Relaxed structures from a DFT study of the aqueous cleavage of the Si-Si bond of Si(OH)3-SiH3 (a cluster model of silicon) by OH⁻ with N(CH3)4⁺; 3 further explicit waters, its parts already together

They can include metastable forms and fragments. Learned potentials proposed many of the starting structures.

The reactants' complex (4 C, 25 H, 1 N, 7 O and 2 Si atoms, singlet), relaxed in B3LYP-D4 in a continuum of water:
39
pbc="F F F"
O 0.557 1.26 2.35
Si 0.307 -0.372 2.158
O -0.754 -0.743 1.025
O 1.85 -0.907 1.851
Si -0.384 -1.258 4.23
O -2.776 0.802 0.504
C 1.139 1.6 -3.536
N 0.596 0.953 -2.298
C -0.684 0.244 -2.627
C 1.592 -0.034 -1.769
C 0.333 2.002 -1.259
O -1.685 2.804 1.976
O 1.989 -3.294 0.501
O -0.514 -2.865 -0.451
H -0.241 1.84 2.28
H -0.647 -2.044 0.132
H 1.934 -1.793 1.418
H -0.521 -2.745 4.182
H -1.718 -0.73 4.643
H 0.551 -0.96 5.355
H -3.561 0.399 0.903
H 1.324 0.82 -4.284
H 2.074 2.112 -3.279
H 0.399 2.319 -3.907
H -1.399 0.98 -3.012
H -0.472 -0.519 -3.386
H -1.068 -0.222 -1.714
H 1.767 -0.797 -2.536
H 1.182 -0.489 -0.862
H 2.522 0.5 -1.541
H 1.276 2.515 -1.038
H -0.404 2.709 -1.657
H -0.052 1.51 -0.36
H -2.203 2.945 2.783
H -2.193 2.127 1.455
H 1.999 -4.073 1.078
H 1.069 -3.258 0.127
H -1.172 -3.506 -0.147
H -2.012 0.166 0.71

The products' complex (4 C, 25 H, 1 N, 7 O and 2 Si atoms, singlet), relaxed in B3LYP-D4 in a continuum of water:
39
pbc="F F F"
O -1.971 -0.798 -1.399
Si -0.75 -1.59 -2.022
O -1.348 -2.68 -3.136
O 0.172 -2.445 -0.93
Si 0.606 -3.011 2.969
O -0.451 1.758 -3.695
C 1.555 2.342 1.989
N 1.085 1.402 0.921
C 2.051 0.263 0.797
C -0.27 0.871 1.281
C 1.005 2.13 -0.388
O 0.41 -0.662 -2.738
O -2.321 1.749 -1.726
O -3.082 -1.419 0.908
H -1.961 2.187 -0.941
H -0.694 -3.229 -3.593
H -0.295 -3.109 -0.403
H 0.499 -4.132 3.936
H 0.687 -1.726 3.705
H 1.823 -3.186 2.14
H -0.907 1.724 -4.549
H 1.598 1.796 2.938
H 2.55 2.712 1.715
H 0.844 3.174 2.058
H 3.028 0.664 0.503
H 1.675 -0.431 0.038
H 2.122 -0.238 1.769
H -0.609 0.204 0.482
H -0.189 0.326 2.229
H -0.959 1.718 1.384
H 0.276 2.943 -0.29
H 1.997 2.532 -0.623
H 0.686 1.422 -1.159
H -2.633 -1.202 0.034
H -0.59 -3.002 2.091
H 0.115 0.189 -3.145
H -1.171 1.864 -3.018
H -2.398 -1.864 1.43
H -2.183 0.755 -1.562

An intermediate (4 C, 25 H, 1 N, 7 O and 2 Si atoms, singlet), relaxed in B3LYP-D4 in a continuum of water:
39
pbc="F F F"
O 0.695 -1.524 1.009
Si 2.129 -1.371 0.106
O 2.617 -0.003 1.191
O 3.426 -2.337 0.628
Si 2.363 -0.042 -1.85
O -1.642 -2.765 0.257
C -0.274 2.173 0.258
N -1.669 1.661 0.059
C -1.681 0.668 -1.064
C -2.144 0.996 1.316
C -2.577 2.806 -0.275
O -0.691 -2.566 -2.422
O 0.998 0.526 3.224
O 1.592 -2.665 -0.994
H 0.61 -0.92 1.766
H 3.333 0.556 0.861
H 3.936 -1.905 1.328
H 1.086 0.127 -2.602
H 2.871 1.342 -1.604
H 3.319 -0.654 -2.823
H -0.816 -2.329 0.576
H 0.376 1.331 0.512
H -0.285 2.902 1.077
H 0.058 2.647 -0.673
H -1.334 1.169 -1.975
H -1.012 -0.157 -0.804
H -2.706 0.301 -1.193
H -3.167 0.635 1.153
H -2.121 1.731 2.129
H -1.475 0.159 1.539
H -2.559 3.519 0.557
H -3.591 2.415 -0.423
H -2.214 3.281 -1.194
H 0.188 -2.586 -1.95
H -0.692 -3.352 -2.987
H 1.717 0.442 2.541
H 1.354 0.094 4.015
H 1.492 -3.526 -0.559
H -1.511 -2.779 -0.713

An intermediate (4 C, 25 H, 1 N, 7 O and 2 Si atoms, singlet), relaxed in B3LYP-D4 in a continuum of water:
39
pbc="F F F"
O -1.768 2.929 -0.795
Si -1.159 2.62 0.686
O -1.358 3.945 1.635
O -1.944 1.359 1.392
Si -1.525 0.641 -3.241
O -3.238 -0.167 -0.382
C 2.235 -0.387 -0.844
N 1.418 -1.599 -0.508
C 1.217 -2.422 -1.744
C 2.135 -2.414 0.526
C 0.086 -1.171 0.031
O 1.654 1.121 2.639
O 0.443 2.358 0.572
O -0.705 -0.026 3.417
H -1.787 2.182 -1.465
H -2.26 4.187 1.893
H -1.227 0.452 2.729
H -2.058 1.175 -4.564
H -0.04 0.844 -3.513
H -1.583 -0.844 -3.578
H -2.788 0.134 -1.216
H 1.692 0.2 -1.594
H 3.201 -0.719 -1.241
H 2.377 0.201 0.069
H 0.619 -3.303 -1.482
H 2.2 -2.725 -2.124
H 0.692 -1.811 -2.487
H 3.105 -2.721 0.117
H 2.275 -1.795 1.42
H 1.523 -3.293 0.761
H 0.248 -0.589 0.942
H -0.415 -0.557 -0.726
H -0.507 -2.068 0.247
H -3.015 -1.109 -0.311
H -2.435 0.736 0.785
H 1.969 1.741 3.315
H 0.92 1.931 1.333
H -1.061 0.283 4.264
H 0.862 0.682 3.039
